Relaxed structures: P63mc PbI2(0001) [4H polytype] on Pnma Sb2S3(100)

5 cells of PbI2(0001) on 2 of Sb2S3(100), with [1-100] along [010]; the film is strained by −1.8% and −3.0% in the plane and +2.5% along its normal. The learned potential PET-MAD placed the film on the substrate, for up to three pairs of terminations. DFT then relaxed up to 6 Å on each side of the interface, with the rest of the substrate held and the rest of the film rigid, and the same atoms of each slab alone.

The interface (40 I, 20 Pb, 48 S and 32 Sb atoms), relaxed in r2SCAN+rVV10:
140
Lattice="-7.6777 0 0 -3.8389 -11.2201 0 0 0 64" pbc="T T F"
S -10.566 -9.139 6.79
S -6.727 -9.139 6.79
Sb -8.645 -10.792 7.48
Sb -4.806 -10.792 7.48
S -8.645 -6.275 7.531
S -4.806 -6.275 7.531
S -6.722 -1.448 8.607
S -2.883 -1.448 8.607
Sb -6.726 -7.391 8.718
Sb -2.887 -7.391 8.718
Sb -8.642 -3.622 9.468
Sb -4.803 -3.622 9.468
S -8.642 -9.914 9.751
S -4.803 -9.914 9.751
S -6.724 -4.971 10.502
S -2.885 -4.971 10.502
Sb -6.729 -0.419 10.843
Sb -2.89 -0.419 10.843
S -4.805 -2.197 11.519
S -0.966 -2.197 11.519
S -6.718 -7.751 12.521
S -2.879 -7.751 12.521
Sb -8.637 -5.997 13.173
Sb -4.799 -5.997 13.173
S -8.637 -10.539 13.445
S -4.799 -10.539 13.445
S -6.718 -4.241 14.293
S -2.879 -4.241 14.293
Sb -10.557 -9.272 14.538
Sb -6.718 -9.272 14.538
Sb -4.799 -1.948 15.194
Sb -0.96 -1.948 15.194
S -8.637 -6.979 15.439
S -4.799 -6.979 15.439
S -6.718 -0.681 16.288
S -2.879 -0.681 16.288
Sb -6.718 -5.224 16.559
Sb -2.879 -5.224 16.559
S -8.637 -3.47 17.212
S -4.799 -3.47 17.212
S -10.557 -9.08 18.242
S -6.718 -9.08 18.242
Sb -8.637 -10.834 18.895
Sb -4.799 -10.834 18.895
S -8.637 -6.291 19.166
S -4.799 -6.291 19.166
S -6.718 -1.369 20.015
S -2.879 -1.369 20.015
Sb -6.718 -7.558 20.26
Sb -2.879 -7.558 20.26
Sb -8.637 -3.662 20.916
Sb -4.799 -3.662 20.916
S -8.637 -9.851 21.16
S -4.799 -9.851 21.16
S -6.718 -4.929 22.009
S -2.879 -4.929 22.009
Sb -6.718 -0.387 22.281
Sb -2.879 -0.387 22.281
S -4.799 -2.14 22.933
S -0.96 -2.14 22.933
S -6.714 -7.801 23.945
S -2.875 -7.799 23.948
Sb -8.63 -6.015 24.6
Sb -4.791 -6.016 24.599
S -8.632 -10.57 24.932
S -4.794 -10.571 24.934
S -6.714 -4.283 25.712
S -2.875 -4.279 25.687
Sb -10.552 -9.254 25.986
Sb -6.713 -9.248 25.987
Sb -4.79 -1.806 26.699
Sb -0.962 -1.805 26.698
S -8.631 -7.023 26.847
S -4.797 -7.023 26.846
S -6.714 -0.66 27.862
S -2.876 -0.645 27.875
Sb -6.715 -5.182 27.98
Sb -2.875 -5.177 27.956
S -8.636 -3.5 28.641
S -4.79 -3.5 28.64
I -10.532 -11.036 31.609
I -6.69 -8.749 31.552
I -2.88 -6.502 31.596
I -6.721 -4.307 31.749
I -2.879 -2.037 31.675
Pb -5.429 -11.005 33.527
Pb -9.27 -8.781 33.514
Pb -5.445 -6.56 33.606
Pb -1.637 -4.269 33.618
Pb -5.429 -2.015 33.605
I -8.001 -10.972 35.493
I -4.123 -8.797 35.503
I -8.016 -6.554 35.506
I -4.216 -4.294 35.54
I -8.052 -2.013 35.509
I -10.601 -11.014 38.851
I -6.762 -8.77 38.851
I -2.923 -6.526 38.851
I -6.762 -4.282 38.851
I -2.923 -2.038 38.851
Pb -8.031 -11.014 40.791
Pb -4.193 -8.769 40.791
Pb -8.031 -6.525 40.791
Pb -4.193 -4.281 40.791
Pb -8.031 -2.037 40.791
I -5.464 -11.016 42.73
I -9.303 -8.772 42.73
I -5.464 -6.527 42.73
I -1.625 -4.284 42.73
I -5.464 -2.039 42.73
I -10.57 -11.01 46.085
I -6.731 -8.766 46.085
I -2.892 -6.522 46.085
I -6.731 -4.278 46.085
I -2.892 -2.034 46.085
Pb -5.463 -11.011 48.027
Pb -9.302 -8.767 48.027
Pb -5.463 -6.523 48.027
Pb -1.624 -4.279 48.027
Pb -5.463 -2.035 48.027
I -8.032 -11.013 49.971
I -4.193 -8.769 49.971
I -8.032 -6.525 49.971
I -4.193 -4.281 49.971
I -8.032 -2.037 49.971
I -10.611 -11.015 53.318
I -6.772 -8.771 53.318
I -2.933 -6.527 53.318
I -6.772 -4.283 53.318
I -2.933 -2.039 53.318
Pb -8.036 -11.015 55.256
Pb -4.197 -8.771 55.256
Pb -8.036 -6.527 55.256
Pb -4.197 -4.283 55.256
Pb -8.036 -2.039 55.256
I -5.466 -11.016 57.2
I -9.305 -8.772 57.2
I -5.466 -6.528 57.2
I -1.627 -4.284 57.2
I -5.466 -2.04 57.2

The strained slab of P63mc PbI2(0001) [4H polytype] alone (40 I and 20 Pb atoms), relaxed in r2SCAN+rVV10:
60
Lattice="-7.6777 0 0 -3.8389 -11.2201 0 0 0 40.32" pbc="T T F"
I -10.548 -11.016 7.371
I -6.709 -8.769 7.368
I -2.872 -6.527 7.369
I -6.712 -4.283 7.37
I -2.871 -2.038 7.368
Pb -5.443 -11.014 9.312
Pb -9.281 -8.771 9.313
Pb -5.441 -6.525 9.312
Pb -1.605 -4.282 9.312
Pb -5.44 -2.037 9.313
I -8.017 -2.038 11.25
I -8.017 -11.013 11.254
I -4.18 -8.77 11.252
I -8.015 -6.526 11.25
I -4.179 -4.283 11.252
I -10.601 -11.012 14.603
I -6.762 -8.768 14.603
I -2.923 -6.524 14.603
I -6.762 -4.28 14.603
I -2.923 -2.036 14.603
Pb -8.031 -11.011 16.543
Pb -4.192 -8.767 16.543
Pb -8.031 -6.523 16.543
Pb -4.192 -4.279 16.543
Pb -8.031 -2.035 16.543
I -5.464 -11.014 18.482
I -9.302 -8.77 18.482
I -5.463 -6.526 18.482
I -1.625 -4.282 18.482
I -5.464 -2.038 18.482
I -10.569 -11.008 21.837
I -6.731 -8.764 21.837
I -2.892 -6.52 21.837
I -6.731 -4.276 21.837
I -2.892 -2.032 21.837
Pb -5.462 -11.009 23.779
Pb -9.301 -8.765 23.779
Pb -5.462 -6.521 23.779
Pb -1.624 -4.277 23.779
Pb -5.462 -2.033 23.779
I -8.032 -11.011 25.723
I -4.193 -8.767 25.723
I -8.032 -6.523 25.723
I -4.193 -4.279 25.723
I -8.032 -2.035 25.723
I -10.611 -11.013 29.07
I -6.772 -8.769 29.07
I -2.933 -6.525 29.07
I -6.772 -4.281 29.07
I -2.933 -2.037 29.07
Pb -8.036 -11.013 31.008
Pb -4.197 -8.769 31.008
Pb -8.036 -6.525 31.008
Pb -4.197 -4.281 31.008
Pb -8.036 -2.037 31.008
I -5.466 -11.014 32.952
I -9.305 -8.77 32.952
I -5.466 -6.526 32.952
I -1.627 -4.282 32.952
I -5.466 -2.038 32.952
